Relaxed crystal structures

Y12Co6Si (Im-3), relaxed in r2SCAN:
{"group": "Im-3", "cell": {"a": 9.648}, "sites": [["Y", "24g", 0, 0.1926, 0.2995], ["Co", "12e", 0.1116, 0, 0.5], ["Si", "2a", 0, 0, 0]]}

UCo2Si2 (C2/m), relaxed in r2SCAN:
{"group": "C2/m", "cell": {"a": 5.488, "b": 5.798, "c": 9.069, "beta": 90.24}, "sites": [["U", "4i", 0.2475, 0, 0.7555], ["Co", "4g", 0, 0.2543, 0], ["Co", "4i", 0.2071, 0, 0.3812], ["Si", "4h", 0, 0.2802, 0.5], ["Si", "4i", 0.2473, 0, 0.1313]]}

PuCo2Si2 (I4/mmm), relaxed in r2SCAN:
{"group": "I4/mmm", "cell": {"a": 3.834, "c": 9.977}, "sites": [["Pu", "2a", 0, 0, 0], ["Co", "4d", 0, 0.5, 0.25], ["Si", "4e", 0, 0, 0.3688]]}
